Relaxed structures from a DFT study of a vacancy of Ge next to interstitial F in SiGe (F-43m)

They can include metastable forms and reference structures, such as a clean host or a free molecule. Learned potentials proposed many of the starting structures, and made any amorphous part.

A periodic cell (FGe107Si108, net moment 1 μB), relaxed in HSE06:
216
Lattice="-0.0001 0 -16.6403 16.6402 0 0.0001 0 -16.6402 0" pbc="T T T"
Ge 5.553 -16.627 -16.625
Ge 11.082 -16.627 -16.628
Ge 2.783 -8.31 -16.635
Ge 0.005 -5.54 -16.63
Ge 5.558 -5.479 -16.572
Ge 11.087 -5.539 -16.636
Ge 2.802 -2.759 -16.607
Ge 8.307 -2.754 -16.608
Ge 13.859 -2.769 -16.635
Si 1.375 -15.246 -15.256
Si 6.953 -15.233 -15.258
Si 12.508 -15.246 -15.277
Si 4.157 -12.454 -15.279
Si 9.721 -12.467 -15.267
Si 15.254 -12.469 -15.264
Si 1.393 -9.7 -15.253
Si 6.934 -9.696 -15.261
Si 12.477 -9.692 -15.257
Si 15.256 -1.385 -15.257
Si 4.166 -6.915 -15.242
Si 9.692 -6.911 -15.246
Si 15.256 -6.926 -15.248
Si 1.398 -4.151 -15.245
Si 12.472 -4.154 -15.248
Si 4.183 -1.358 -15.204
Si 9.698 -1.372 -15.229
Si 6.912 -4.036 -15.127
Ge 2.764 -16.625 -13.858
Ge 13.873 -16.638 -13.872
Ge 16.632 -13.86 -13.874
Ge 5.562 -13.826 -13.907
Ge 11.158 -13.828 -13.905
Ge 2.774 -11.092 -13.867
Ge 8.329 -11.082 -13.882
Ge 13.882 -11.068 -13.875
Ge 0.017 -8.301 -13.865
Ge 5.551 -8.313 -13.865
Ge 11.085 -8.304 -13.868
Ge 2.802 -5.511 -13.852
Ge 13.862 -5.541 -13.864
Ge 0.001 -2.769 -13.866
Ge 11.091 -2.762 -13.857
Ge 8.353 -16.577 -13.84
Ge 8.308 -5.514 -13.848
Ge 5.592 -2.537 -13.638
Si 4.148 -15.176 -12.558
Si 15.253 -15.251 -12.483
Si 9.799 -15.207 -12.526
Si 1.375 -12.478 -12.488
Si 6.953 -12.476 -12.501
Si 12.508 -12.456 -12.488
Si 4.168 -9.709 -12.484
Si 9.705 -9.699 -12.485
Si 15.261 -9.685 -12.482
Si 1.407 -6.917 -12.474
Si 6.93 -6.921 -12.473
Si 12.466 -6.918 -12.476
Si 15.255 -4.162 -12.479
Si 9.686 -4.122 -12.465
Si 1.378 -1.385 -12.468
Si 12.492 -1.384 -12.479
Si 4.178 -4.106 -12.444
Si 7.007 -0.988 -12.153
Ge 8.354 -13.894 -11.157
Ge 11.11 -16.637 -11.096
Ge 2.764 -13.876 -11.109
Ge 13.873 -13.861 -11.096
Ge 5.553 -11.109 -11.107
Ge 11.082 -11.105 -11.107
Ge 16.637 -11.086 -11.098
Ge 2.783 -8.322 -11.093
Ge 8.315 -8.319 -11.094
Ge 13.842 -8.328 -11.095
Ge 16.606 -5.585 -11.091
Ge 5.547 -5.533 -11.081
Ge 11.076 -5.529 -11.085
Ge 2.671 -2.854 -11.067
Ge 13.869 -2.78 -11.091
Ge 8.323 -2.704 -11.058
Ge 16.625 -0.005 -11.089
F 4.737 -0.547 -10.546
Si 7.007 -15.58 -10.105
Si 1.378 -15.266 -9.709
Si 12.492 -15.254 -9.709
Si 4.183 -12.53 -9.736
Si 9.698 -12.504 -9.722
Si 15.256 -12.477 -9.708
Si 1.407 -9.726 -9.711
Si 6.931 -9.717 -9.716
Si 12.462 -9.721 -9.71
Si 15.24 -6.973 -9.699
Si 4.163 -6.934 -9.702
Si 9.698 -6.932 -9.705
Si 1.318 -4.222 -9.673
Si 12.499 -4.181 -9.7
Si 6.935 -4.14 -9.705
Si 9.782 -1.419 -9.674
Si 15.246 -1.395 -9.698
Si 3.934 -1.546 -9.547
Ge 5.592 -14.096 -8.556
Ge 8.323 -0.036 -8.389
Ge 0.001 -13.868 -8.324
Ge 11.091 -13.877 -8.331
Ge 2.802 -11.127 -8.335
Ge 8.307 -11.126 -8.34
Ge 13.859 -11.099 -8.324
Ge 0.01 -8.347 -8.32
Ge 5.55 -8.327 -8.323
Ge 11.077 -8.332 -8.323
Ge 2.762 -5.57 -8.307
Ge 13.867 -5.577 -8.311
Ge 8.318 -5.537 -8.32
Ge 5.528 -2.806 -8.288
Ge 11.144 -2.801 -8.292
Ge 16.604 -2.796 -8.297
Ge 13.869 -0.002 -8.313
Ge 2.671 -0.026 -8.239
Si 6.912 -12.606 -7.058
Si 4.178 -15.29 -6.987
Si 9.686 -15.268 -6.972
Si 6.935 -1.388 -6.954
Si 15.255 -15.255 -6.931
Si 1.398 -12.489 -6.943
Si 12.473 -12.486 -6.939
Si 4.167 -9.726 -6.944
Si 9.688 -9.727 -6.942
Si 15.252 -9.719 -6.935
Si 1.384 -6.957 -6.921
Si 12.466 -6.951 -6.928
Si 6.931 -6.932 -6.936
Si 4.14 -4.185 -6.908
Si 9.714 -4.165 -6.928
Si 15.233 -4.183 -6.91
Si 1.318 -1.421 -6.872
Si 12.499 -1.393 -6.913
Ge 2.802 -13.882 -5.582
Ge 8.309 -13.886 -5.58
Ge 13.862 -13.87 -5.552
Ge 5.558 -11.162 -5.615
Ge 0.005 -11.104 -5.554
Ge 11.087 -11.098 -5.554
Ge 8.315 -8.326 -5.554
Ge 8.318 -2.773 -5.556
Ge 5.547 -0.012 -5.56
Ge 11.076 -0.008 -5.565
Ge 2.781 -8.34 -5.543
Ge 13.866 -8.329 -5.547
Ge 0.002 -5.56 -5.534
Ge 5.543 -5.559 -5.534
Ge 11.088 -5.556 -5.537
Ge 2.762 -2.786 -5.524
Ge 13.867 -2.783 -5.516
Ge 16.606 -0.003 -5.509
Si 1.407 -15.26 -4.176
Si 6.93 -15.261 -4.172
Si 12.466 -15.257 -4.175
Si 4.166 -12.492 -4.179
Si 9.692 -12.487 -4.183
Si 15.256 -12.485 -4.167
Si 1.385 -9.716 -4.16
Si 6.926 -9.733 -4.193
Si 12.476 -9.712 -4.164
Si 4.157 -6.941 -4.152
Si 9.697 -6.939 -4.154
Si 15.248 -6.94 -4.153
Si 6.931 -4.157 -4.161
Si 4.163 -1.391 -4.159
Si 9.698 -1.388 -4.162
Si 1.384 -4.172 -4.137
Si 12.466 -4.165 -4.142
Si 15.24 -1.394 -4.121
Ge 13.842 -16.638 -2.765
Ge 0.017 -13.868 -2.792
Ge 5.551 -13.869 -2.781
Ge 11.086 -13.866 -2.789
Ge 2.783 -11.098 -2.784
Ge 8.319 -11.092 -2.789
Ge 13.87 -11.094 -2.781
Ge 0.002 -8.323 -2.771
Ge 5.554 -8.317 -2.776
Ge 11.095 -8.318 -2.775
Ge 2.781 -5.551 -2.753
Ge 8.315 -5.54 -2.767
Ge 13.866 -5.547 -2.765
Ge 5.55 -2.771 -2.766
Ge 11.077 -2.771 -2.761
Ge 2.783 0 -2.771
Ge 8.315 0.001 -2.775
Ge 0.01 -2.773 -2.747
Si 4.168 -15.25 -1.384
Si 15.261 -15.251 -1.408
Si 9.705 -15.248 -1.394
Si 1.393 -12.481 -1.394
Si 6.935 -12.472 -1.397
Si 12.477 -12.477 -1.402
Si 4.16 -9.696 -1.398
Si 9.701 -9.698 -1.395
Si 15.253 -9.706 -1.387
Si 1.385 -6.934 -1.378
Si 6.926 -6.9 -1.36
Si 12.476 -6.93 -1.381
Si 9.688 -4.151 -1.366
Si 15.252 -4.159 -1.374
Si 4.167 -4.15 -1.367
Si 1.407 -1.382 -1.367
Si 6.931 -1.378 -1.376
Si 12.462 -1.383 -1.373
Ge 16.637 -16.636 -0.007
Ge 2.774 -13.867 -0.001
Ge 8.33 -13.852 -0.012
Ge 13.882 -13.858 -0.025
Ge 0.009 -11.088 -0.006
Ge 5.549 -11.075 -0.019
Ge 11.097 -11.08 -0.013
Ge 8.319 -8.305 -0.001
Ge 13.87 -8.313 0.001

A periodic cell (FGe107Si108, charge -2, net moment 1 μB), relaxed in HSE06:
216
Lattice="-0.0001 0 -16.6403 16.6402 0 0.0001 0 -16.6402 0" pbc="T T T"
Ge 13.807 -13.806 -16.617
Ge 11.075 -11.075 -16.636
Si 16.412 -16.416 -16.431
Si 6.903 -15.278 -15.279
Si 4.142 -12.512 -15.277
Si 9.688 -12.477 -15.259
Si 1.388 -9.7 -15.26
Si 6.925 -9.71 -15.26
Si 12.477 -9.689 -15.259
Si 4.16 -6.92 -15.254
Si 9.71 -6.925 -15.26
Si 15.278 -6.904 -15.278
Si 6.92 -4.16 -15.255
Si 1.488 -4.099 -15.323
Si 12.511 -4.143 -15.276
Si 4.097 -1.488 -15.327
Si 9.7 -1.388 -15.26
Si 1.35 -15.21 -15.195
Si 12.455 -15.24 -15.242
Si 15.24 -12.455 -15.242
Si 15.205 -1.348 -15.188
Ge 5.538 -13.88 -13.879
Ge 11.071 -13.856 -13.859
Ge 2.771 -11.104 -13.883
Ge 8.309 -11.092 -13.867
Ge 13.856 -11.071 -13.859
Ge 0.004 -8.305 -13.877
Ge 5.54 -8.319 -13.875
Ge 11.092 -8.309 -13.867
Ge 2.757 -5.53 -13.877
Ge 8.319 -5.54 -13.875
Ge 13.88 -5.538 -13.878
Ge 0.036 -2.776 -13.905
Ge 5.529 -2.757 -13.878
Ge 11.103 -2.771 -13.882
Ge 2.776 -0.037 -13.907
Ge 8.304 -0.003 -13.877
Ge 13.82 -16.615 -13.818
Ge 16.616 -13.824 -13.822
Si 4.145 -15.274 -12.505
Si 9.686 -15.255 -12.483
Si 15.239 -15.239 -12.454
Si 1.385 -12.457 -12.46
Si 6.922 -12.488 -12.487
Si 12.471 -12.471 -12.479
Si 4.158 -9.716 -12.492
Si 9.703 -9.703 -12.483
Si 15.256 -9.687 -12.482
Si 1.398 -6.931 -12.484
Si 6.934 -6.934 -12.488
Si 12.488 -6.922 -12.487
Si 4.164 -4.163 -12.49
Si 9.715 -4.158 -12.491
Si 15.274 -4.145 -12.504
Si 1.384 -1.384 -12.489
Si 6.931 -1.398 -12.485
Si 12.455 -1.385 -12.457
Ge 11.072 -16.635 -11.084
Ge 2.773 -13.877 -11.103
Ge 8.307 -13.868 -11.091
Ge 13.852 -13.851 -11.077
Ge 5.541 -11.099 -11.097
Ge 11.087 -11.087 -11.089
Ge 16.636 -11.073 -11.085
Ge 2.772 -8.329 -11.1
Ge 8.318 -8.318 -11.095
Ge 13.868 -8.307 -11.091
Ge 0.004 -5.542 -11.103
Ge 5.548 -5.548 -11.099
Ge 11.1 -5.541 -11.096
Ge 2.775 -2.774 -11.102
Ge 8.329 -2.772 -11.1
Ge 13.876 -2.773 -11.102
Ge 0.001 0 -11.093
Ge 5.542 -0.004 -11.104
Si 1.387 -15.254 -9.706
Si 6.923 -15.259 -9.706
Si 12.467 -15.251 -9.701
Si 4.156 -12.489 -9.709
Si 9.7 -12.481 -9.706
Si 15.251 -12.466 -9.701
Si 1.39 -9.704 -9.702
Si 6.931 -9.711 -9.71
Si 12.481 -9.7 -9.705
Si 4.164 -6.944 -9.717
Si 9.711 -6.931 -9.71
Si 15.259 -6.923 -9.705
Si 1.389 -4.159 -9.711
Si 6.944 -4.164 -9.717
Si 12.489 -4.156 -9.708
Si 4.159 -1.389 -9.711
Si 9.704 -1.39 -9.701
Si 15.254 -1.386 -9.706
Ge 13.862 -16.637 -8.324
Ge 5.537 -13.875 -8.314
Ge 11.084 -13.865 -8.31
Ge 16.638 -13.861 -8.324
Ge 2.77 -11.1 -8.32
Ge 8.315 -11.096 -8.317
Ge 13.865 -11.084 -8.31
Ge 0.004 -8.319 -8.32
Ge 5.547 -8.326 -8.319
Ge 11.096 -8.314 -8.317
Ge 2.779 -5.556 -8.333
Ge 8.327 -5.546 -8.318
Ge 13.876 -5.536 -8.313
Ge 0.006 -2.771 -8.318
Ge 5.557 -2.778 -8.333
Ge 11.101 -2.77 -8.319
Ge 2.772 -0.005 -8.318
Ge 8.319 -0.003 -8.32
Si 4.172 -4.171 -6.955
Si 4.152 -15.261 -6.92
Si 9.7 -15.256 -6.924
Si 15.255 -15.254 -6.942
Si 1.388 -12.484 -6.93
Si 6.927 -12.486 -6.93
Si 12.48 -12.479 -6.927
Si 4.16 -9.717 -6.931
Si 9.708 -9.707 -6.933
Si 15.257 -9.699 -6.923
Si 1.392 -6.937 -6.939
Si 6.938 -6.937 -6.934
Si 12.487 -6.927 -6.93
Si 9.717 -4.159 -6.93
Si 15.262 -4.151 -6.92
Si 1.391 -1.39 -6.923
Si 6.937 -1.391 -6.939
Si 12.486 -1.387 -6.929
Ge 5.552 -5.551 -5.55
Ge 2.799 -2.795 -5.567
Ge 16.634 -16.63 -5.55
Ge 2.749 -13.883 -5.532
Ge 8.306 -13.874 -5.535
Ge 13.871 -13.87 -5.547
Ge 0.001 -11.097 -5.541
Ge 5.54 -11.108 -5.537
Ge 11.093 -11.092 -5.541
Ge 2.779 -8.322 -5.546
Ge 8.324 -8.323 -5.543
Ge 13.875 -8.305 -5.535
Ge 0.023 -5.543 -5.549
Ge 11.108 -5.539 -5.536
Ge 8.322 -2.778 -5.546
Ge 13.886 -2.748 -5.53
Ge 5.544 -0.022 -5.549
Ge 11.097 0 -5.541
Si 6.911 -15.265 -4.153
Si 12.496 -15.262 -4.15
Si 4.15 -12.504 -4.153
Si 9.703 -12.485 -4.159
Si 15.263 -12.495 -4.15
Si 1.388 -9.706 -4.156
Si 6.933 -9.716 -4.159
Si 12.486 -9.702 -4.159
Si 4.163 -6.933 -4.157
Si 9.716 -6.932 -4.159
Si 15.266 -6.91 -4.152
Si 1.403 -4.155 -4.167
Si 6.933 -4.161 -4.156
Si 12.505 -4.149 -4.152
Si 4.153 -1.395 -4.165
Si 9.706 -1.387 -4.156
Si 1.419 -15.317 -4.134
Si 15.319 -1.413 -4.133
Ge 0.013 -13.897 -2.773
Ge 11.093 -13.872 -2.774
Ge 2.77 -11.102 -2.771
Ge 8.309 -11.109 -2.768
Ge 13.872 -11.093 -2.774
Ge 0.01 -8.307 -2.769
Ge 5.552 -8.325 -2.775
Ge 11.109 -8.309 -2.768
Ge 8.324 -5.551 -2.775
Ge 2.803 -5.528 -2.772
Ge 5.526 -2.8 -2.773
Ge 11.102 -2.769 -2.771
Ge 8.307 -0.009 -2.77
Ge 13.897 -0.01 -2.77
Ge 5.481 -13.932 -2.747
Ge 13.931 -5.482 -2.747
Ge 0.264 -2.6 -2.748
Ge 2.588 -0.273 -2.742
Si 4.04 -15.399 -1.446
Si 9.698 -15.256 -1.39
Si 1.379 -12.492 -1.385
Si 6.902 -12.511 -1.398
Si 12.448 -12.448 -1.389
Si 4.157 -9.708 -1.388
Si 9.702 -9.702 -1.392
Si 15.257 -9.698 -1.389
Si 1.397 -6.907 -1.393
Si 6.944 -6.944 -1.384
Si 12.511 -6.902 -1.397
Si 9.708 -4.156 -1.388
Si 15.396 -4.043 -1.44
Si 6.907 -1.396 -1.393
Si 12.492 -1.379 -1.385
Si 15.181 -15.179 -1.349
Si 4.147 -4.146 -1.328
F 0.659 -0.686 -0.777
Ge 2.633 -2.637 -0.238
Ge 2.756 -13.917 -0.027
Ge 8.302 -13.876 -0.003
Ge -0.001 -11.091 -0.003
Ge 5.537 -11.107 -0.005
Ge 2.774 -8.308 -0.006
Ge 8.325 -8.325 -0.003
Ge 13.876 -8.303 -0.002
Ge 5.557 -5.556 -0.017
Ge 0.035 -5.493 -0.001
Ge 11.107 -5.536 -0.005
Ge 8.308 -2.774 -0.006
Ge 13.916 -2.755 -0.023
Ge 5.491 -0.034 -0.004
Ge 11.091 0.001 -0.002

A periodic cell (FGe107Si108, charge +1), relaxed in HSE06:
216
Lattice="-0.0001 0 -16.6403 16.6402 0 0.0001 0 -16.6402 0" pbc="T T T"
Ge 5.555 -16.633 -16.638
Ge 11.088 -16.631 -16.631
Ge 2.785 -8.313 -16.636
Ge 13.872 -8.316 -16.638
Ge 0.006 -5.546 -16.632
Ge 5.559 -5.491 -16.581
Ge 11.089 -5.543 -16.637
Ge 2.797 -2.772 -16.616
Ge 8.312 -2.76 -16.613
Si 6.968 -15.261 -15.27
Si 1.371 -15.234 -15.263
Si 12.506 -15.25 -15.274
Si 4.145 -12.466 -15.268
Si 9.724 -12.472 -15.262
Si 15.253 -12.47 -15.264
Si 1.392 -9.699 -15.255
Si 6.939 -9.698 -15.255
Si 12.48 -9.696 -15.255
Si 12.477 -4.161 -15.25
Si 15.251 -1.391 -15.256
Si 4.168 -6.919 -15.244
Si 9.697 -6.917 -15.247
Si 15.257 -6.931 -15.248
Si 1.397 -4.159 -15.246
Si 4.199 -1.381 -15.226
Si 9.709 -1.382 -15.237
Si 6.922 -4.058 -15.145
Ge 16.627 -13.866 -13.868
Ge 5.611 -13.84 -13.893
Ge 11.154 -13.835 -13.899
Ge 2.78 -11.085 -13.862
Ge 8.335 -11.084 -13.88
Ge 13.882 -11.073 -13.871
Ge 0.018 -8.306 -13.863
Ge 5.555 -8.312 -13.865
Ge 11.088 -8.309 -13.866
Ge 2.799 -5.521 -13.855
Ge 13.862 -5.549 -13.865
Ge 11.099 -2.768 -13.859
Ge 16.631 -2.783 -13.871
Ge 2.741 -0.05 -13.878
Ge 13.871 -0.001 -13.872
Ge 8.364 -16.593 -13.84
Ge 8.314 -5.522 -13.849
Ge 5.592 -2.578 -13.664
Si 3.961 -15.042 -12.692
Si 15.246 -15.254 -12.48
Si 9.795 -15.215 -12.519
Si 1.372 -12.47 -12.5
Si 6.968 -12.464 -12.473
Si 12.506 -12.46 -12.484
Si 4.171 -9.701 -12.479
Si 9.709 -9.701 -12.48
Si 15.265 -9.692 -12.482
Si 1.406 -6.92 -12.473
Si 6.933 -6.923 -12.472
Si 12.47 -6.926 -12.476
Si 15.25 -4.17 -12.476
Si 9.696 -4.13 -12.473
Si 1.353 -1.408 -12.454
Si 12.493 -1.388 -12.478
Si 4.176 -4.121 -12.45
Si 7.003 -1.052 -12.206
Ge 8.364 -13.893 -11.14
Ge 13.871 -13.862 -11.092
Ge -0.001 -11.088 -11.083
Ge 5.555 -11.096 -11.1
Ge 11.088 -11.103 -11.103
Ge 2.783 -8.319 -11.09
Ge 8.318 -8.318 -11.093
Ge 13.849 -8.332 -11.091
Ge 16.609 -5.584 -11.09
Ge 5.549 -5.536 -11.082
Ge 11.081 -5.534 -11.084
Ge 2.678 -2.859 -11.072
Ge 13.868 -2.784 -11.09
Ge 8.332 -2.718 -11.061
Ge 11.113 0.001 -11.095
Ge 16.614 -0.008 -11.086
Ge 2.741 -13.856 -11.043
F 4.598 -0.42 -10.674
Si 7.003 -15.528 -10.042
Si 1.353 -15.28 -9.686
Si 12.493 -15.256 -9.706
Si 4.199 -12.508 -9.713
Si 9.709 -12.497 -9.711
Si 15.251 -12.478 -9.702
Si 1.409 -9.721 -9.705
Si 6.937 -9.711 -9.707
Si 12.465 -9.718 -9.705
Si 15.243 -6.97 -9.697
Si 4.166 -6.933 -9.701
Si 9.699 -6.93 -9.704
Si 1.322 -4.221 -9.673
Si 12.497 -4.18 -9.699
Si 6.936 -4.138 -9.71
Si 9.777 -1.414 -9.679
Si 15.242 -1.401 -9.692
Si 3.937 -1.479 -9.614
Ge 5.592 -14.07 -8.516
Ge 8.332 -0.033 -8.375
Ge 11.099 -13.874 -8.326
Ge 16.631 -13.862 -8.311
Ge 2.797 -11.118 -8.322
Ge 8.312 -11.121 -8.333
Ge 13.861 -11.094 -8.318
Ge 0.011 -8.341 -8.316
Ge 5.551 -8.324 -8.319
Ge 11.079 -8.329 -8.32
Ge 2.767 -5.564 -8.308
Ge 13.867 -5.575 -8.309
Ge 8.317 -5.535 -8.32
Ge 5.531 -2.756 -8.337
Ge 11.138 -2.8 -8.294
Ge 16.609 -2.797 -8.297
Ge 13.868 -0.004 -8.31
Ge 2.678 -0.022 -8.235
Si 4.176 -15.284 -6.973
Si 9.696 -15.261 -6.964
Si 6.922 -12.588 -7.036
Si 6.936 -1.384 -6.955
Si 15.25 -15.258 -6.923
Si 1.397 -12.488 -6.935
Si 12.477 -12.483 -6.933
Si 4.171 -9.721 -6.937
Si 9.693 -9.722 -6.938
Si 15.255 -9.717 -6.93
Si 1.389 -6.952 -6.92
Si 6.932 -6.929 -6.936
Si 12.469 -6.95 -6.927
Si 4.148 -4.154 -6.939
Si 9.713 -4.165 -6.928
Si 15.236 -4.183 -6.91
Si 1.322 -1.421 -6.873
Si 12.497 -1.394 -6.913
Ge 2.8 -13.879 -5.573
Ge 8.314 -13.885 -5.572
Ge 5.559 -11.153 -5.603
Ge 11.089 -11.097 -5.55
Ge 8.316 -8.323 -5.552
Ge 5.542 -5.543 -5.551
Ge 8.317 -2.773 -5.559
Ge 5.549 -0.012 -5.557
Ge 11.081 -0.009 -5.56
Ge 13.863 -13.869 -5.545
Ge 0.006 -11.102 -5.548
Ge 2.782 -8.336 -5.541
Ge 13.868 -8.328 -5.544
Ge 0.003 -5.56 -5.534
Ge 11.089 -5.556 -5.537
Ge 2.767 -2.785 -5.529
Ge 13.867 -2.784 -5.518
Ge 16.609 -0.004 -5.51
Si 1.406 -15.261 -4.173
Si 6.933 -15.262 -4.17
Si 12.47 -15.258 -4.168
Si 4.168 -12.49 -4.174
Si 9.697 -12.487 -4.176
Si 15.257 -12.485 -4.162
Si 1.388 -9.714 -4.157
Si 6.93 -9.731 -4.187
Si 12.479 -9.712 -4.161
Si 4.162 -6.935 -4.159
Si 9.701 -6.939 -4.154
Si 15.251 -6.941 -4.152
Si 6.932 -4.158 -4.165
Si 4.166 -1.393 -4.161
Si 9.699 -1.39 -4.164
Si 1.389 -4.173 -4.142
Si 12.469 -4.167 -4.144
Si 15.243 -1.396 -4.124
Ge 0.018 -13.871 -2.788
Ge 5.555 -13.869 -2.781
Ge 11.088 -13.867 -2.784
Ge 2.786 -11.098 -2.781
Ge 8.322 -11.092 -2.785
Ge 13.872 -11.096 -2.777
Ge 0.004 -8.324 -2.769
Ge 5.556 -8.319 -2.774
Ge 11.097 -8.32 -2.774
Ge 2.782 -5.553 -2.757
Ge 8.316 -5.542 -2.77
Ge 13.868 -5.549 -2.765
Ge 0.011 -2.778 -2.752
Ge 5.551 -2.774 -2.77
Ge 11.079 -2.773 -2.764
Ge 2.783 -0.004 -2.774
Ge 8.318 -0.001 -2.775
Ge 13.849 -0.002 -2.762
Si 4.171 -15.255 -1.392
Si 9.709 -15.254 -1.393
Si 15.265 -15.251 -1.401
Si 1.392 -12.479 -1.394
Si 6.94 -12.479 -1.396
Si 12.48 -12.479 -1.398
Si 4.161 -9.704 -1.39
Si 9.706 -9.701 -1.393
Si 15.255 -9.708 -1.386
Si 1.388 -6.937 -1.38
Si 6.93 -6.906 -1.363
Si 12.479 -6.933 -1.382
Si 4.171 -4.157 -1.373
Si 9.693 -4.156 -1.371
Si 15.256 -4.163 -1.377
Si 1.409 -1.388 -1.373
Si 6.937 -1.386 -1.383
Si 12.465 -1.388 -1.375
Ge 2.78 -13.872 -0.008
Ge 8.335 -13.854 -0.01
Ge 13.882 -13.863 -0.02
Ge 0.01 -11.091 -0.003
Ge 5.562 -11.087 -0.007
Ge 11.1 -11.083 -0.01
Ge 8.322 -8.309 -0.001
Ge 13.861 -2.775 0.001
Ge -0.001 -0.011 -0.006
